Relaxed structures from a DFT study of the intrinsic stacking fault on (111) in a random diamond-cubic Ge0.833Sn0.167 alloy

They can include metastable forms and reference structures, such as a clean host or a free molecule. Learned potentials proposed many of the starting structures, and made any amorphous part.

The alloy (Ge120Sn24), relaxed in r2SCAN:
144
Lattice="12.3676 -7.1404 0 0 14.2808 0 -2.0613 1.1901 20.228" pbc="T T T"
Ge 3.95 9.426 0.341
Ge 1.992 13.039 0.301
Ge 4.098 2.446 0.378
Ge 8.277 2.473 0.397
Ge 10.341 5.942 0.408
Ge 6.182 5.965 0.398
Ge -0.04 9.564 0.432
Sn 6.227 -1.094 0.535
Ge 10.314 -1.053 0.484
Ge 0.118 2.258 0.467
Sn 2.041 5.928 0.451
Ge 8.29 9.368 0.534
Ge 8.262 2.414 2.907
Ge 4.109 2.55 2.858
Ge 6.099 5.911 2.897
Ge 10.364 5.91 2.917
Sn 1.943 13.029 2.923
Ge 8.33 -4.694 2.998
Ge 10.339 -1.151 2.993
Ge 0.029 2.373 2.978
Sn 4.083 9.449 2.975
Ge -0.074 9.454 2.958
Ge 6.38 -1.202 3.137
Ge 2.014 5.906 3.101
Sn 4.213 0.099 3.746
Ge 6.193 3.583 3.664
Ge 6.285 -3.575 3.818
Ge 10.38 -3.528 3.775
Ge 8.341 0.083 3.828
Ge 10.303 3.579 3.777
Ge -0.015 7.118 3.822
Ge 2.053 3.55 3.856
Ge 4.097 6.971 3.869
Sn 8.229 7.117 3.853
Ge 1.894 10.602 3.865
Ge -0.105 14.337 3.863
Ge 10.45 -3.631 6.271
Ge 8.316 0.125 6.292
Sn 6.187 3.642 6.313
Ge 10.325 3.626 6.281
Ge -0.031 7.108 6.293
Ge 4.097 7.103 6.332
Ge 6.219 10.534 6.269
Ge 1.893 10.607 6.304
Ge 2.038 3.585 6.354
Ge -0.023 14.259 6.35
Sn 4.119 0.126 6.482
Ge 8.29 7.141 6.478
Ge 10.357 1.268 7.042
Ge 2.006 8.272 7.041
Sn 8.298 -2.385 7.12
Ge 0.03 4.753 7.144
Ge 10.356 -5.948 7.163
Ge 4.013 4.807 7.235
Ge 8.345 4.81 7.218
Ge 6.169 8.233 7.169
Sn 4.08 11.74 7.19
Ge -0.022 11.89 7.173
Ge 6.34 1.219 7.306
Ge 1.913 1.275 7.273
Ge 10.43 -5.977 9.625
Ge 0.117 4.628 9.644
Ge 6.095 8.274 9.638
Ge 8.146 -2.352 9.728
Ge 2.056 1.177 9.748
Sn 10.278 1.335 9.656
Ge 4.117 4.743 9.709
Ge 8.214 4.825 9.685
Sn 2.036 8.33 9.667
Ge 0.004 11.952 9.675
Ge 6.197 1.221 9.773
Ge 4.108 11.902 9.81
Ge 10.306 5.965 10.414
Ge 4.112 2.386 10.457
Ge 6.139 5.968 10.51
Ge 4.188 9.548 10.517
Sn 8.253 9.45 10.539
Sn 10.366 -1.276 10.582
Ge 6.153 -1.169 10.55
Ge 0.039 2.319 10.562
Ge 8.139 2.519 10.578
Ge 2.074 5.855 10.57
Ge -0.007 9.678 10.622
Ge 2.033 13.097 10.553
Ge 4.132 2.5 12.919
Ge 6.219 -1.303 13.005
Ge 8.218 2.496 13.027
Ge 6.156 5.994 13.023
Sn 10.276 5.98 13.047
Ge 0.027 2.384 13.054
Ge 2.045 5.943 13.053
Ge -0.078 9.493 13.091
Sn 4.106 9.486 13.124
Ge 1.938 13.064 13.05
Ge 8.309 -4.78 13.164
Ge 10.444 -1.276 13.189
Ge 2.067 3.601 13.749
Ge 6.17 3.643 13.771
Ge 6.31 -3.592 13.921
Sn 4.129 0.027 13.854
Sn 8.278 0.018 13.903
Ge 0.033 0.067 13.932
Ge 10.268 3.508 13.947
Ge 0.043 7.132 13.946
Ge 1.893 10.727 13.903
Ge 10.374 -3.624 13.956
Ge 4.099 7.002 13.953
Ge 8.131 7.179 13.979
Ge 6.349 -3.651 16.367
Ge 10.323 -3.592 16.42
Ge 10.271 3.538 16.428
Sn 6.21 3.611 16.411
Sn 2.047 3.705 16.367
Ge 4.142 7.194 16.442
Ge 1.915 10.658 16.355
Ge -0.098 14.203 16.406
Ge 4.262 0.035 16.467
Ge 8.286 -0.021 16.524
Ge 8.24 7.145 16.46
Ge -0.04 7.179 16.453
Sn 4.151 11.804 17.112
Ge 8.301 -2.408 17.194
Ge 2.041 8.322 17.213
Ge 10.28 8.338 17.243
Ge -0.08 11.843 17.219
Sn 2.052 1.118 17.347
Ge 6.274 1.141 17.349
Ge 10.287 1.218 17.303
Ge -0.127 4.834 17.27
Ge 8.355 4.825 17.31
Ge 6.219 8.325 17.291
Ge 4.139 4.916 17.365
Ge 2.112 8.321 19.713
Ge -0.073 11.872 19.726
Sn 8.296 -2.383 19.837
Ge 6.276 1.324 19.822
Ge 10.24 1.294 19.805
Ge -0.023 4.668 19.752
Ge 4.118 4.791 19.837
Ge 8.267 4.808 19.812
Ge 6.215 8.265 19.833
Ge 10.289 8.29 19.753
Sn 4.104 11.767 19.866
Ge 1.955 1.25 19.958

The alloy (Ge120Sn24), relaxed in r2SCAN:
144
Lattice="12.3676 -7.1404 0 0 14.2808 0 0 -2.3801 20.2298" pbc="T T T"
Ge 6.167 5.949 0.294
Ge 3.894 9.419 0.304
Ge 10.33 -1.027 0.449
Ge 8.271 2.447 0.391
Ge 10.347 5.936 0.399
Ge 2.011 5.959 0.428
Ge 0.005 9.539 0.424
Ge 6.179 -1.035 0.484
Ge 0.118 2.315 0.477
Sn 4.118 2.419 0.47
Sn 8.272 9.358 0.531
Ge 2.043 13.011 0.467
Ge 10.327 -1.148 2.939
Ge 6.191 -1.015 2.935
Ge 8.169 2.34 2.892
Sn 6.185 5.916 2.945
Ge 10.374 6.054 2.914
Ge 0.056 9.482 2.927
Sn 3.977 9.46 2.921
Ge 2.046 -1.192 2.983
Ge 0.06 2.378 2.987
Ge 1.989 5.88 2.957
Ge 8.444 -4.815 3.131
Ge 4.079 2.357 3.114
Sn 6.278 -3.495 3.728
Ge 8.271 0.026 3.708
Ge 10.412 -3.508 3.791
Ge 0.048 0.031 3.796
Ge 2.044 3.547 3.831
Sn 10.289 3.582 3.816
Ge 3.968 7.025 3.846
Ge 0.004 7.151 3.789
Ge 4.097 -0.012 3.851
Ge 6.17 3.427 3.85
Ge 8.361 7.126 3.857
Ge 1.945 10.775 3.876
Ge 10.377 -3.452 6.268
Ge 0.129 -0.065 6.285
Ge 4.087 0.02 6.35
Sn 8.253 0.084 6.341
Ge 2.024 3.54 6.297
Ge 6.162 3.545 6.32
Ge 3.962 7.032 6.291
Ge 8.29 6.954 6.299
Ge 0.023 7.2 6.287
Ge 2.034 10.695 6.359
Sn 6.181 -3.453 6.467
Ge 10.35 3.59 6.455
Ge 4.065 4.703 7.04
Ge 0.043 4.839 7.039
Sn 10.358 -5.949 7.135
Ge 2.08 1.185 7.144
Ge 6.065 1.248 7.226
Ge 10.413 1.26 7.211
Ge 8.232 4.658 7.185
Sn 6.142 8.168 7.192
Ge 2.048 8.321 7.165
Ge 0.044 11.904 7.176
Ge 8.4 -2.354 7.294
Ge 3.978 -2.293 7.267
Ge 2.171 1.057 9.641
Ge 0.119 11.873 9.637
Ge 10.205 -5.921 9.738
Ge 4.121 -2.394 9.742
Sn 12.338 -2.239 9.654
Ge 6.175 1.179 9.702
Ge 10.279 1.266 9.678
Ge 8.159 4.702 9.653
Sn 4.098 4.758 9.667
Ge 2.072 8.379 9.665
Ge 8.258 -2.35 9.766
Ge 6.17 8.33 9.81
Ge 0.007 9.528 10.41
Ge 6.174 -1.18 10.452
Ge 8.203 2.394 10.518
Ge 6.249 5.977 10.521
Ge 8.215 -4.739 10.552
Ge 2.104 -1.254 10.555
Ge 10.204 -1.047 10.564
Sn 0.057 2.291 10.59
Ge 4.132 2.279 10.566
Sn 10.313 5.882 10.558
Ge 2.056 6.106 10.619
Ge 4.096 9.523 10.551
Ge 6.192 -1.067 12.918
Ge 8.286 -4.876 13.005
Ge 2.092 -1.191 13.045
Ge 10.287 -1.074 13.014
Ge 4.103 2.36 13.047
Ge 8.221 2.417 13.034
Sn 12.346 2.395 13.037
Ge 4 9.486 13.048
Ge 1.986 5.922 13.091
Sn 6.165 5.916 13.128
Ge 0.133 2.287 13.197
Ge 10.368 5.93 13.186
Sn 6.192 -3.544 13.829
Ge 4.122 0.024 13.766
Ge 8.24 0.063 13.77
Sn 10.339 -3.543 13.907
Ge 6.151 3.428 13.94
Ge 2.102 3.557 13.926
Ge 8.362 7.123 13.937
Ge 3.953 7.155 13.92
Ge 2.093 10.775 13.918
Ge 0.078 -0.063 13.965
Ge 12.332 -0.068 13.957
Ge 10.211 3.597 13.978
Ge 6.32 -3.539 16.433
Ge 0.034 -0.027 16.431
Sn 8.284 0.024 16.409
Ge 12.337 -0.033 16.446
Sn 4.09 0.128 16.395
Ge 2.016 3.608 16.421
Ge 6.187 3.617 16.421
Ge 3.974 7.091 16.381
Ge 8.401 7.068 16.386
Ge 1.959 10.633 16.387
Ge 10.346 -3.577 16.531
Ge 10.329 3.561 16.46
Ge 10.378 -5.972 17.162
Ge 4.076 4.741 17.216
Ge 8.288 4.73 17.218
Ge 1.978 8.295 17.232
Sn 6.204 8.253 17.15
Sn 4.108 -2.482 17.329
Ge 10.418 1.244 17.335
Ge 1.926 1.293 17.296
Ge 6.21 1.335 17.327
Ge 0 4.783 17.312
Ge -0.001 11.903 17.278
Ge 8.311 -2.445 17.36
Ge 8.267 4.596 19.713
Ge 4.066 4.703 19.725
Ge 1.962 8.324 19.743
Sn 10.419 -5.889 19.785
Ge 8.242 -2.302 19.845
Ge 6.262 1.237 19.782
Ge 10.356 1.194 19.848
Ge 1.983 1.261 19.794
Ge 0.017 4.833 19.823
Ge 0.043 11.872 19.811
Ge 4.066 -2.457 19.936
Sn 6.05 8.366 19.912

The alloy (Ge120Sn24), relaxed in r2SCAN:
144
Lattice="12.3676 -7.1404 0 0 14.2808 0 2.0613 1.1901 20.2289" pbc="T T T"
Ge 8.229 2.465 0.349
Ge 6.136 -1.075 0.387
Ge 12.382 2.436 0.402
Ge 2.049 5.956 0.438
Ge 10.342 5.953 0.379
Ge 8.256 9.359 0.396
Sn 10.334 -1.089 0.463
Ge 0.166 2.298 0.46
Ge 4.113 2.382 0.454
Sn 6.16 5.957 0.455
Ge 3.935 9.466 0.488
Ge 2.077 13.05 0.458
Ge 8.236 2.539 2.836
Ge 12.469 -4.683 2.95
Ge 12.376 2.401 2.909
Ge 10.226 5.897 2.883
Sn 6.098 -1.213 2.987
Ge 4.117 2.412 2.973
Ge 2.087 5.966 2.967
Ge 4.001 9.428 2.994
Sn 8.259 9.431 3.011
Ge 2.104 13.028 2.953
Ge 10.499 -1.207 3.079
Ge 6.135 5.921 3.104
Ge 10.312 3.574 3.66
Ge 10.436 -3.566 3.815
Sn 8.376 0.113 3.779
Ge 12.459 0.067 3.802
Ge 2.118 3.618 3.8
Ge 6.173 3.554 3.834
Ge 4.09 7.096 3.834
Sn 12.341 7.131 3.839
Ge 6.018 10.589 3.815
Ge 2.033 10.706 3.816
Ge 4.006 0.074 3.854
Ge 8.229 6.954 3.881
Ge 10.356 -3.739 6.269
Ge 4.088 -0.013 6.341
Ge 12.432 0.115 6.277
Ge 2.193 3.511 6.288
Ge 6.158 3.584 6.341
Sn 10.304 3.64 6.309
Ge 4.079 7.094 6.3
Ge 8.219 7.095 6.34
Ge 6.012 10.6 6.266
Ge 2.064 10.761 6.306
Sn 8.257 0.131 6.507
Ge 12.403 7.15 6.47
Ge 6.12 8.269 7.025
Ge 2.099 8.397 7.047
Sn 12.419 -2.38 7.141
Ge 4.148 4.744 7.149
Sn 8.196 -2.547 7.175
Ge 2.101 1.192 7.167
Ge 8.131 4.8 7.237
Ge 12.452 4.818 7.221
Ge 10.288 8.239 7.172
Ge 4.099 11.889 7.152
Ge 10.474 1.224 7.318
Ge 6.032 1.274 7.263
Ge 2.179 1.163 9.627
Ge 4.236 4.623 9.647
Ge 10.218 8.279 9.644
Ge 12.267 -2.349 9.744
Ge 6.179 1.175 9.738
Ge 8.24 4.74 9.71
Ge 12.33 4.831 9.689
Sn 6.156 8.329 9.652
Sn 2.027 8.467 9.661
Ge 4.129 11.949 9.655
Ge 8.229 -2.382 9.801
Ge 10.327 1.227 9.783
Ge 2.066 13.101 10.401
Ge 6.155 -1.187 10.542
Ge 8.236 2.384 10.456
Ge 10.259 5.973 10.523
Ge 8.305 9.547 10.512
Sn 12.378 -4.828 10.553
Ge 10.275 -1.164 10.551
Ge 4.163 2.313 10.556
Ge 12.27 2.525 10.591
Sn 2.123 5.86 10.6
Ge 6.199 5.854 10.558
Ge 4.115 9.676 10.61
Ge 8.255 2.501 12.918
Ge 10.347 -1.295 13.004
Ge 6.06 -1.22 13.041
Ge 4.155 2.377 13.043
Ge 12.353 2.502 13.04
Ge 6.172 5.941 13.038
Ge 10.278 6.001 13.042
Sn 2.041 13.115 13.031
Ge 4.047 9.491 13.081
Sn 8.224 9.484 13.12
Ge 12.439 -4.773 13.18
Ge 2.201 5.861 13.209
Ge 6.184 3.601 13.738
Sn 8.248 0.025 13.84
Ge 10.295 3.643 13.77
Ge 10.422 -3.585 13.907
Sn 12.402 0.026 13.927
Ge 4.156 0.063 13.926
Ge 4.176 7.128 13.932
Ge 6.01 10.726 13.901
Ge 2.151 3.509 13.973
Ge 8.208 7.005 13.966
Ge 12.274 7.179 13.975
Ge 2.039 10.654 13.958
Ge 10.455 -3.645 16.345
Ge 4.023 -0.08 16.403
Ge 8.365 0.029 16.448
Ge 2.111 3.541 16.442
Sn 10.329 3.604 16.406
Sn 6.151 3.709 16.355
Ge 4.098 7.178 16.431
Ge 2.053 10.69 16.446
Ge 6.026 10.663 16.358
Ge 12.39 7.142 16.455
Ge 8.237 7.197 16.462
Ge 12.41 -0.012 16.555
Sn 8.253 -2.476 17.118
Ge 12.432 -2.428 17.142
Ge 10.35 8.316 17.218
Sn 6.159 1.123 17.329
Ge 2.062 1.189 17.296
Ge 12.48 4.817 17.294
Ge 4.013 4.862 17.316
Ge 8.244 4.899 17.347
Ge 6.131 8.345 17.254
Ge 2.084 8.361 17.289
Ge 4.065 11.866 17.267
Ge 10.36 1.135 17.354
Ge 10.388 8.287 19.715
Sn 12.436 -2.505 19.757
Ge 2.13 1.145 19.836
Ge 10.214 1.299 19.828
Ge 8.199 4.689 19.803
Ge 4.154 4.783 19.827
Ge 12.39 4.781 19.79
Ge 2.173 8.435 19.782
Ge 6.068 8.372 19.774
Ge 4.084 11.93 19.795
Ge 6.117 1.214 19.938
Sn 8.179 11.864 19.878

The alloy (Ge120Sn24), relaxed in r2SCAN:
144
Lattice="12.3676 -7.1404 0 0 14.2808 0 0 -2.3801 20.2302" pbc="T T T"
Ge 6.172 8.155 0.308
Ge 3.896 11.981 0.348
Sn 8.283 -2.253 0.439
Ge 2.003 1.2 0.426
Ge 6.179 1.229 0.428
Ge 10.358 1.228 0.367
Ge 8.278 4.722 0.377
Sn 4.114 4.76 0.42
Ge 2.064 8.397 0.385
Ge 0.008 11.89 0.41
Ge 0.12 4.826 0.469
Ge 10.324 8.151 0.468
Ge 10.336 1.108 2.864
Ge 6.202 1.243 2.937
Ge 2.048 1.258 2.941
Ge 8.18 4.74 2.879
Sn 6.173 8.141 2.929
Ge 1.997 8.313 2.914
Ge 0.073 11.946 2.919
Ge 10.36 -6.003 2.988
Sn 3.982 -2.279 2.952
Ge 8.446 -2.272 3.018
Ge 0.055 4.765 2.972
Ge 4.057 4.713 3.066
Sn 6.307 -3.506 3.748
Ge 8.278 0.065 3.726
Ge 10.392 -3.57 3.775
Ge 0.088 -0.001 3.79
Ge 12.348 -0.017 3.762
Ge 4.11 0.188 3.832
Ge 2.025 3.549 3.813
Sn 10.316 3.55 3.808
Ge 6.168 3.592 3.788
Ge 8.361 7.007 3.798
Ge 3.95 7.059 3.827
Ge 1.957 10.629 3.86
Ge 10.365 -3.488 6.271
Ge 0.147 -0.079 6.298
Ge 4.09 0.076 6.347
Ge 2.022 3.522 6.3
Ge 6.154 3.579 6.296
Ge 8.276 6.945 6.271
Ge 3.945 7.052 6.296
Ge 0.01 7.195 6.286
Sn 8.255 0.095 6.367
Ge 2.032 10.667 6.361
Sn 6.189 -3.475 6.492
Ge 10.348 3.583 6.463
Ge 4.053 4.716 7.036
Ge 0.032 4.824 7.026
Sn 10.353 -5.98 7.137
Ge 3.979 -2.278 7.228
Ge 2.076 1.187 7.181
Ge 6.068 1.28 7.225
Ge 10.417 1.259 7.239
Ge 8.229 4.661 7.181
Sn 6.137 8.147 7.219
Ge 2.032 8.31 7.191
Ge 0.048 11.89 7.178
Ge 8.403 -2.359 7.299
Sn 12.331 -2.243 9.644
Ge 8.157 4.705 9.648
Ge 0.123 11.868 9.641
Ge 10.2 -5.931 9.743
Ge 4.121 -2.383 9.713
Ge 2.169 1.061 9.67
Ge 6.176 1.195 9.703
Ge 10.282 1.267 9.704
Sn 4.093 4.768 9.664
Ge 2.064 8.374 9.686
Ge 8.26 -2.349 9.769
Ge 6.17 8.325 9.834
Ge 6.173 -1.172 10.438
Ge 0.008 9.533 10.434
Ge 8.201 2.406 10.524
Ge 6.248 5.971 10.534
Ge 4.093 9.535 10.542
Ge 8.216 -4.736 10.561
Ge 2.109 -1.256 10.558
Ge 10.205 -1.051 10.577
Sn 0.047 2.295 10.6
Ge 4.134 2.294 10.572
Sn 10.314 5.876 10.558
Ge 2.044 6.1 10.623
Ge 6.192 -1.06 12.906
Ge 8.286 -4.872 13.016
Ge 2.099 -1.194 13.047
Ge 10.286 -1.079 13.028
Ge 8.217 2.43 13.038
Ge 3.998 9.5 13.041
Ge 4.108 2.375 13.051
Sn 12.346 2.399 13.062
Ge 1.977 5.915 13.092
Sn 6.164 5.909 13.141
Ge 0.13 2.289 13.208
Ge 10.368 5.927 13.185
Sn 6.189 -3.537 13.834
Ge 4.127 0.036 13.752
Ge 8.238 0.074 13.756
Sn 10.336 -3.55 13.937
Ge 2.104 3.553 13.941
Ge 8.363 7.12 13.937
Ge 3.946 7.159 13.892
Ge 2.096 10.777 13.942
Ge 0.081 -0.071 13.954
Ge 12.331 -0.072 13.97
Ge 6.152 3.427 13.979
Ge 10.205 3.6 13.991
Ge 3.968 7.096 16.344
Ge 6.309 -3.532 16.444
Ge 0.036 -0.046 16.414
Sn 8.281 0.044 16.387
Sn 4.098 0.148 16.374
Ge 2.023 3.597 16.441
Ge 8.396 7.059 16.385
Ge 1.96 10.63 16.417
Ge 12.339 -0.043 16.46
Ge 6.189 3.619 16.472
Ge 10.322 3.56 16.472
Ge 10.341 -3.591 16.566
Sn 6.192 8.248 17.12
Ge 10.384 -6.003 17.164
Ge 4.073 4.77 17.22
Ge 1.985 8.281 17.238
Sn 4.107 -2.44 17.32
Ge 8.302 -2.412 17.334
Ge 10.418 1.242 17.333
Ge 1.923 1.27 17.294
Ge 8.295 4.736 17.259
Ge 0.006 4.766 17.316
Ge 12.354 4.753 17.289
Ge 6.212 1.326 17.359
Ge 4.067 4.83 19.701
Ge 1.967 8.345 19.731
Sn 10.45 -6.055 19.77
Ge 8.258 -2.201 19.782
Ge 1.992 1.147 19.771
Ge 6.268 1.17 19.805
Ge 10.356 1.213 19.824
Ge 8.263 4.685 19.753
Ge 0.049 4.785 19.802
Ge 0.012 11.832 19.804
Ge 4.086 -2.318 19.912
Sn 6.036 8.292 19.862

The alloy (Ge120Sn24), relaxed in r2SCAN:
144
Lattice="12.3676 -7.1404 0 0 14.2808 0 2.0613 1.1901 20.2304" pbc="T T T"
Ge 10.377 1.249 0.325
Ge 6.173 8.177 0.333
Ge 2.014 1.21 0.418
Ge 6.16 1.254 0.411
Ge 8.287 4.727 0.381
Ge 12.369 4.729 0.381
Sn 4.124 4.771 0.418
Ge 10.301 8.152 0.421
Ge 2.076 8.392 0.405
Ge 3.923 11.97 0.371
Sn 8.249 -2.289 0.518
Ge 0.117 4.821 0.482
Ge 10.418 1.235 2.803
Ge 2.117 1.304 2.925
Ge 6.11 1.328 2.905
Ge 8.274 4.723 2.901
Ge 12.367 4.657 2.876
Ge 2.037 8.295 2.941
Ge 10.252 8.3 2.909
Ge 12.387 -2.376 2.995
Sn 6.169 8.228 2.966
Sn 4.067 11.948 2.985
Ge 8.289 -2.453 3.115
Ge 4.107 4.765 3.061
Ge 12.353 0.017 3.738
Sn 8.267 0.085 3.726
Ge 10.319 3.538 3.653
Ge 10.34 -3.645 3.768
Ge 4.126 0.177 3.82
Ge 2.079 3.594 3.828
Ge 6.2 3.632 3.817
Ge 8.339 7.027 3.818
Sn 12.41 7.118 3.824
Ge 1.953 10.624 3.836
Ge 6.233 10.712 3.844
Ge 3.991 7.076 3.854
Ge 12.395 0.101 6.247
Ge 10.334 -3.765 6.253
Ge 4.129 0.019 6.333
Ge 2.187 3.496 6.322
Ge 6.165 3.613 6.345
Sn 10.315 3.631 6.315
Ge 4.065 7.099 6.327
Ge 8.23 7.114 6.31
Ge 6.046 10.62 6.299
Ge 2.048 10.744 6.329
Sn 8.255 0.125 6.482
Ge 12.419 7.144 6.474
Ge 6.125 8.275 7.025
Sn 12.397 -2.391 7.129
Ge 2.069 8.379 7.055
Ge 4.103 11.9 7.134
Sn 8.216 -2.539 7.222
Ge 2.116 1.18 7.183
Ge 4.143 4.747 7.168
Ge 8.142 4.819 7.222
Ge 12.454 4.817 7.241
Ge 10.296 8.229 7.177
Ge 10.463 1.216 7.32
Ge 6.056 1.297 7.272
Ge 2.188 1.15 9.643
Ge 10.22 8.274 9.646
Ge 4.128 11.951 9.646
Ge 12.255 -2.354 9.737
Ge 6.187 1.184 9.745
Ge 4.234 4.621 9.662
Ge 8.242 4.751 9.701
Ge 12.328 4.83 9.704
Sn 6.159 8.329 9.655
Sn 2.01 8.452 9.666
Ge 8.239 -2.375 9.835
Ge 10.317 1.22 9.788
Ge 2.066 13.091 10.42
Sn 12.377 -4.833 10.547
Ge 6.152 -1.183 10.544
Ge 8.235 2.395 10.457
Ge 10.256 5.973 10.529
Ge 8.309 9.544 10.521
Ge 10.279 -1.166 10.577
Ge 4.168 2.31 10.569
Ge 12.26 2.518 10.591
Sn 2.11 5.847 10.606
Ge 6.197 5.854 10.563
Ge 4.104 9.671 10.593
Ge 8.254 2.51 12.92
Ge 10.35 -1.3 13.028
Ge 6.057 -1.214 13.043
Ge 12.347 2.493 13.04
Ge 6.17 5.94 13.043
Ge 10.276 5.997 13.044
Ge 4.158 2.377 13.058
Ge 4.039 9.487 13.069
Sn 8.227 9.484 13.129
Sn 2.039 13.105 13.052
Ge 12.433 -4.779 13.175
Ge 2.192 5.854 13.215
Sn 8.251 0.035 13.838
Ge 6.189 3.607 13.763
Ge 10.298 3.642 13.77
Ge 10.429 -3.591 13.933
Sn 12.401 0.025 13.945
Ge 4.155 0.064 13.94
Ge 4.171 7.127 13.93
Ge 6.005 10.727 13.883
Ge 2.141 3.501 13.968
Ge 8.21 7.004 13.966
Ge 12.269 7.177 13.98
Ge 2.032 10.639 13.968
Ge 6.029 10.666 16.334
Ge 10.464 -3.65 16.38
Ge 4.02 -0.08 16.416
Ge 8.376 0.047 16.447
Ge 2.096 3.531 16.43
Sn 10.341 3.603 16.401
Sn 6.161 3.719 16.387
Ge 4.094 7.176 16.433
Ge 12.384 7.142 16.461
Ge 8.248 7.196 16.456
Ge 2.044 10.671 16.46
Ge 12.405 -0.011 16.575
Sn 8.254 -2.462 17.088
Ge 12.441 -2.42 17.173
Ge 6.142 8.347 17.224
Ge 10.346 8.306 17.25
Ge 4.057 11.853 17.246
Sn 6.166 1.123 17.321
Ge 2.05 1.185 17.297
Ge 12.479 4.821 17.3
Ge 3.987 4.852 17.296
Ge 2.079 8.338 17.317
Ge 10.364 1.147 17.376
Ge 8.278 4.908 17.35
Ge 10.305 8.256 19.743
Ge 6.138 8.41 19.71
Ge 4.046 11.911 19.743
Sn 12.494 -2.467 19.781
Ge 10.316 1.347 19.838
Ge 4.057 4.727 19.773
Ge 8.335 4.757 19.792
Ge 12.412 4.792 19.776
Ge 2.125 8.352 19.804
Sn 8.098 11.859 19.821
Ge 2.075 15.401 19.814
Ge 6.147 1.242 19.912

The alloy (Ge120Sn24), relaxed in r2SCAN:
144
Lattice="12.3676 -7.1404 0 0 14.2808 0 -2.0613 1.1901 20.2315" pbc="T T T"
Ge 6.166 8.179 0.305
Ge 1.969 1.217 0.386
Ge 6.219 1.237 0.369
Ge 10.356 1.244 0.41
Ge 8.308 4.716 0.362
Sn 4.11 4.763 0.395
Ge 10.337 8.171 0.437
Ge 2.06 8.381 0.4
Ge -0.01 11.892 0.405
Ge 3.927 11.933 0.366
Ge 0.116 4.824 0.457
Sn 8.256 -2.26 0.563
Ge 6.33 1.29 2.842
Ge 10.436 -5.925 2.934
Ge 10.338 1.193 2.937
Ge 1.924 1.319 2.882
Ge 8.299 4.647 2.859
Ge 1.973 8.273 2.932
Sn 6.105 8.272 2.922
Ge -0.035 11.905 2.919
Ge 4.084 4.733 3.037
Ge 0.032 4.794 2.955
Sn 4.053 11.817 2.975
Ge 8.319 -2.334 3.178
Sn 4.126 0.199 3.691
Ge 6.223 3.6 3.689
Ge 10.409 -3.571 3.803
Ge 0.044 -0.005 3.794
Ge 8.283 0.086 3.806
Ge 10.316 3.549 3.757
Ge 2.02 3.597 3.837
Ge -0.043 7.112 3.758
Ge 3.96 7.076 3.849
Ge 1.889 10.598 3.809
Ge 6.272 -3.563 3.853
Sn 8.382 7.05 3.877
Ge 10.462 -3.655 6.307
Ge 8.285 0.129 6.293
Sn 6.204 3.647 6.343
Ge 10.324 3.624 6.281
Ge -0.036 7.096 6.265
Ge 4.044 7.135 6.333
Ge 6.196 10.534 6.308
Ge 1.882 10.601 6.282
Ge 0.017 14.25 6.323
Ge 2.019 3.592 6.355
Sn 4.134 0.127 6.452
Ge 8.309 7.138 6.506
Ge 10.348 1.257 7.025
Sn 8.295 -2.391 7.126
Ge 1.969 8.283 7.066
Ge 10.387 -5.97 7.176
Ge 0.023 4.757 7.168
Ge 4.003 4.82 7.211
Ge 8.357 4.81 7.248
Ge 6.158 8.222 7.163
Sn 4.054 11.746 7.205
Ge -0.019 11.888 7.164
Ge 6.331 1.222 7.331
Ge 1.93 1.274 7.267
Ge 10.448 -5.992 9.638
Sn 10.279 1.322 9.644
Ge 6.095 8.266 9.635
Ge 8.146 -2.355 9.734
Ge 2.065 1.178 9.742
Ge 0.115 4.631 9.663
Ge 4.117 4.75 9.693
Ge 8.221 4.821 9.709
Sn 2.024 8.333 9.685
Ge 0.008 11.948 9.67
Ge 6.191 1.218 9.793
Ge 4.101 11.907 9.823
Ge 10.318 5.953 10.432
Ge 4.111 2.395 10.457
Ge 6.139 5.965 10.519
Sn 8.26 9.441 10.532
Ge 4.189 9.545 10.515
Sn 10.362 -1.281 10.598
Ge 6.155 -1.173 10.562
Ge 0.053 2.315 10.567
Ge 8.149 2.508 10.582
Ge 2.08 5.853 10.576
Ge -0.017 9.677 10.625
Ge 2.03 13.099 10.557
Ge 4.13 2.51 12.918
Ge 6.224 -1.305 13.017
Ge 8.228 2.487 13.032
Ge 6.154 5.993 13.034
Ge 0.037 2.378 13.058
Ge 2.049 5.939 13.058
Sn 10.287 5.966 13.062
Ge -0.083 9.49 13.091
Sn 4.104 9.486 13.126
Ge 1.936 13.067 13.052
Ge 8.312 -4.788 13.162
Ge 10.442 -1.284 13.205
Sn 4.127 0.037 13.841
Ge 2.066 3.603 13.771
Ge 6.177 3.638 13.764
Ge 6.309 -3.597 13.923
Sn 8.279 0.017 13.927
Ge 0.035 0.067 13.947
Ge 0.044 7.13 13.938
Ge 1.884 10.731 13.899
Ge 10.38 -3.639 13.957
Ge 10.272 3.498 13.972
Ge 4.092 7.006 13.968
Ge 8.139 7.171 13.979
Ge 6.341 -3.655 16.371
Ge 10.328 -3.609 16.42
Sn 6.218 3.603 16.398
Sn 2.035 3.71 16.393
Ge -0.042 7.182 16.438
Ge 1.905 10.673 16.352
Ge -0.101 14.201 16.422
Ge 4.245 0.055 16.452
Ge 10.282 3.528 16.458
Ge 8.25 7.131 16.461
Ge 4.126 7.2 16.461
Ge 8.286 -0.02 16.552
Sn 4.143 11.826 17.086
Ge 8.308 -2.421 17.175
Ge 2.013 8.347 17.219
Ge 6.258 1.139 17.349
Ge 10.307 1.202 17.326
Ge 8.359 4.809 17.312
Ge -0.144 4.851 17.273
Ge 4.153 4.908 17.347
Ge 6.229 8.31 17.268
Ge 10.285 8.319 17.271
Ge -0.079 11.853 17.256
Sn 2.039 1.122 17.359
Ge -0.076 4.728 19.74
Ge 2.006 8.408 19.699
Sn 8.357 -2.455 19.786
Ge 10.345 1.218 19.819
Ge 6.225 1.338 19.801
Ge 4.219 4.757 19.787
Ge 8.301 4.775 19.794
Ge 6.201 8.262 19.77
Ge 10.309 8.258 19.773
Ge -0.095 11.908 19.756
Sn 4.005 11.869 19.82
Ge 2.023 1.235 19.962
